Relaxed crystal structures

La2Al2Sn (Cmcm), relaxed in r2SCAN:
{"group": "Cmcm", "cell": {"a": 4.445, "b": 27.648, "c": 4.58}, "sites": [["La", "4c", 0, 0.07, 0.25], ["La", "4c", 0, 0.7037, 0.25], ["Al", "4c", 0, 0.3859, 0.25], ["Al", "4c", 0, 0.4778, 0.25], ["Sn", "4c", 0, 0.8283, 0.25]]}

La2Al2Sn (P4/mbm), relaxed in r2SCAN:
{"group": "P4/mbm", "cell": {"a": 7.499, "c": 4.841}, "sites": [["La", "4h", 0.1722, 0.6722, 0.5], ["Al", "4g", 0.3763, 0.8763, 0], ["Sn", "2a", 0, 0, 0]]}
